Relaxed structures: Fm-3m PbSe(100) on P4/nmm SrTiN2(001)

4 cells of PbSe(100) on 5 of SrTiN2(001), with [01-1] along [120]; the film is strained by −0.2% and −0.2% in the plane and +0.3% along its normal. The learned potential PET-MAD placed the film on the substrate, for up to three pairs of terminations. DFT then relaxed up to 6 Å on each side of the interface, with the rest of the substrate held and the rest of the film rigid, and the same atoms of each slab alone.

The interface (60 N, 32 Pb, 32 Se, 30 Sr and 30 Ti atoms), relaxed in r2SCAN+rVV10:
184
Lattice="3.877 7.7541 0 -7.7541 3.877 0 0 0 60.48" pbc="T T F"
Sr -3.87 1.942 7.63
Sr 0.007 1.942 7.63
Sr -3.87 5.819 7.63
Sr 0.007 5.819 7.63
Sr -3.87 9.696 7.63
N -5.812 3.877 7.787
N -1.935 3.877 7.787
N -5.812 7.754 7.787
N -1.935 7.754 7.787
N 1.942 7.754 7.787
Ti -5.814 3.88 9.602
Ti -1.937 3.88 9.602
Ti 1.94 3.88 9.602
Ti -1.937 7.757 9.602
Ti 1.941 7.757 9.602
N -0.002 0.002 10.262
N -1.942 1.941 10.264
N -3.879 3.879 10.262
N -0.002 3.879 10.262
N -5.819 5.818 10.264
N -1.942 5.818 10.264
N 1.935 5.818 10.264
N -3.879 7.756 10.262
N -0.002 7.756 10.262
N -1.942 9.695 10.264
Ti -3.877 1.94 10.92
Ti 0 1.94 10.92
Ti -3.877 5.817 10.92
Ti 0 5.817 10.92
Ti -3.877 9.694 10.92
N -3.877 1.939 12.748
N 0 1.938 12.748
N -3.877 5.816 12.748
N 0 5.816 12.748
N -3.877 9.693 12.748
Sr -5.816 3.877 12.854
Sr -1.939 3.877 12.854
Sr 1.939 3.877 12.854
Sr -1.939 7.754 12.854
Sr 1.938 7.754 12.854
Sr -3.877 1.939 15.344
Sr 0 1.938 15.344
Sr -3.877 5.816 15.344
Sr 0 5.816 15.344
Sr -3.877 9.693 15.344
N -5.816 3.877 15.451
N -1.939 3.877 15.451
N 1.939 3.877 15.451
N -1.939 7.754 15.451
N 1.938 7.754 15.451
Ti -5.816 3.877 17.279
Ti -1.939 3.877 17.279
Ti 1.939 3.877 17.279
Ti -1.939 7.754 17.279
Ti 1.938 7.754 17.279
N 0 0 17.945
N -1.939 1.938 17.945
N -3.877 3.877 17.945
N 0 3.877 17.945
N -5.816 5.816 17.945
N -1.939 5.816 17.945
N 1.939 5.816 17.945
N -3.877 7.754 17.945
N 0 7.754 17.945
N -1.939 9.693 17.945
Ti -3.877 1.939 18.612
Ti 0 1.938 18.612
Ti -3.877 5.816 18.612
Ti 0 5.816 18.612
Ti -3.877 9.693 18.612
N -3.877 1.939 20.44
N 0 1.938 20.44
N -3.877 5.816 20.44
N 0 5.816 20.44
N -3.877 9.693 20.44
Sr -5.816 3.877 20.547
Sr -1.939 3.877 20.547
Sr 1.939 3.877 20.547
Sr -1.939 7.754 20.547
Sr 1.938 7.754 20.547
Sr -3.877 1.939 23.037
Sr 0 1.938 23.037
Sr -3.877 5.816 23.037
Sr 0 5.816 23.037
Sr -3.877 9.693 23.037
N -5.816 3.877 23.143
N -1.939 3.877 23.143
N 1.939 3.877 23.143
N -1.939 7.754 23.143
N 1.938 7.754 23.143
Ti -5.823 3.87 24.968
Ti -1.928 3.872 24.965
Ti 1.934 3.875 24.969
Ti -1.946 7.762 24.961
Ti 1.943 7.761 24.965
N -3.875 3.863 25.552
N -5.844 5.806 25.636
N -1.934 5.815 25.579
N 1.939 5.821 25.584
N -3.893 7.757 25.639
N 0.004 7.775 25.567
N -0.003 0.014 25.682
N -1.899 1.939 25.669
N 0.008 3.856 25.706
N -1.96 9.698 25.663
Ti -3.865 1.943 26.271
Ti -3.881 5.794 26.251
Ti -0.001 5.842 26.259
Ti -3.907 9.703 26.313
Ti 0.014 1.923 26.362
N -3.851 5.75 28.033
N -0.023 5.908 28.046
N -3.87 1.954 28.066
N -3.958 9.66 28.132
N 0.039 1.933 28.263
Sr -5.713 3.736 28.288
Sr -1.865 3.99 28.269
Sr -5.767 7.769 28.25
Sr -2.024 7.755 28.258
Sr 1.812 7.78 28.307
Pb 0.415 1.793 30.63
Se -0.272 4.514 31.257
Se -4.047 6.619 31.292
Pb -4.826 9.467 31.27
Se -2.116 10.339 31.331
Se 1.719 8.5 31.366
Pb -3.222 3.608 31.474
Pb -1.157 7.425 31.556
Se 2.7 5.571 34.245
Pb -4.157 6.548 34.242
Se -3.129 3.624 34.287
Pb -0.165 4.49 34.258
Se -1.163 7.47 34.348
Pb -2.181 10.451 34.333
Se 0.766 1.661 34.371
Pb 1.81 8.462 34.357
Pb 0.761 1.675 37.425
Pb -3.117 3.613 37.425
Se -0.209 4.582 37.425
Pb 2.699 5.552 37.425
Se -4.086 6.521 37.425
Pb -1.178 7.49 37.425
Se 1.73 8.459 37.425
Se -2.147 10.398 37.425
Se 0.761 1.675 40.507
Se -3.117 3.613 40.507
Pb -0.209 4.582 40.507
Se 2.699 5.552 40.507
Pb -4.086 6.521 40.507
Se -1.178 7.49 40.507
Pb 1.73 8.459 40.507
Pb -2.147 10.398 40.507
Pb 0.761 1.675 43.589
Pb -3.117 3.613 43.589
Se -0.209 4.582 43.589
Pb 2.699 5.552 43.589
Se -4.086 6.521 43.589
Pb -1.178 7.49 43.589
Se 1.73 8.459 43.589
Se -2.147 10.398 43.589
Se 0.761 1.675 46.671
Se -3.117 3.613 46.671
Pb -0.209 4.582 46.671
Se 2.699 5.552 46.671
Pb -4.086 6.521 46.671
Se -1.178 7.49 46.671
Pb 1.73 8.459 46.671
Pb -2.147 10.398 46.671
Pb 0.756 1.673 49.885
Pb -3.121 3.611 49.885
Se -0.211 4.574 49.868
Pb 2.694 5.55 49.885
Se -4.088 6.513 49.868
Pb -1.183 7.488 49.885
Se 1.728 8.451 49.868
Se -2.149 10.39 49.868
Pb -0.212 4.587 52.746
Pb -4.089 6.526 52.746
Pb 1.726 8.464 52.746
Pb -2.151 10.403 52.746
Se 0.771 1.66 52.783
Se -3.106 3.598 52.783
Se 2.709 5.537 52.783
Se -1.168 7.476 52.783

The strained slab of Fm-3m PbSe(100) alone (32 Pb and 32 Se atoms), relaxed in r2SCAN+rVV10:
64
Lattice="3.877 7.7541 0 -7.7541 3.877 0 0 0 34.56" pbc="T T F"
Se -0.201 4.577 6.548
Se -4.063 6.501 6.547
Se 1.752 8.44 6.545
Se -2.137 10.393 6.546
Pb 0.698 1.662 6.576
Pb -3.174 3.631 6.576
Pb 2.641 5.572 6.576
Pb -1.244 7.48 6.577
Pb -0.215 4.578 9.445
Pb -4.094 6.517 9.447
Pb 1.722 8.454 9.445
Pb -2.154 10.394 9.443
Se 0.762 1.665 9.461
Se -3.113 3.602 9.459
Se 2.702 5.542 9.459
Se -1.175 7.481 9.458
Pb 0.746 1.672 12.658
Pb -3.131 3.61 12.658
Se -0.223 4.58 12.658
Pb 2.684 5.549 12.658
Se -4.101 6.518 12.658
Pb -1.193 7.487 12.658
Se 1.715 8.457 12.658
Se -2.162 10.395 12.658
Se 0.746 1.672 15.739
Se -3.131 3.61 15.739
Pb -0.223 4.58 15.739
Se 2.684 5.549 15.739
Pb -4.101 6.518 15.739
Se -1.193 7.487 15.739
Pb 1.715 8.457 15.739
Pb -2.162 10.395 15.739
Pb 0.746 1.672 18.821
Pb -3.131 3.61 18.821
Se -0.223 4.58 18.821
Pb 2.684 5.549 18.821
Se -4.101 6.518 18.821
Pb -1.193 7.487 18.821
Se 1.715 8.457 18.821
Se -2.162 10.395 18.821
Se 0.746 1.672 21.903
Se -3.131 3.61 21.903
Pb -0.223 4.58 21.903
Se 2.684 5.549 21.903
Pb -4.101 6.518 21.903
Se -1.193 7.487 21.903
Pb 1.715 8.457 21.903
Pb -2.162 10.395 21.903
Pb 0.741 1.67 25.117
Pb -3.136 3.608 25.117
Se -0.226 4.572 25.1
Pb 2.679 5.547 25.117
Se -4.103 6.51 25.1
Pb -1.198 7.486 25.117
Se 1.713 8.449 25.1
Se -2.164 10.387 25.1
Se 0.756 1.657 28.015
Se -3.121 3.596 28.015
Pb -0.227 4.584 27.978
Se 2.695 5.534 28.015
Pb -4.104 6.523 27.978
Se -1.183 7.473 28.015
Pb 1.712 8.461 27.978
Pb -2.166 10.4 27.978
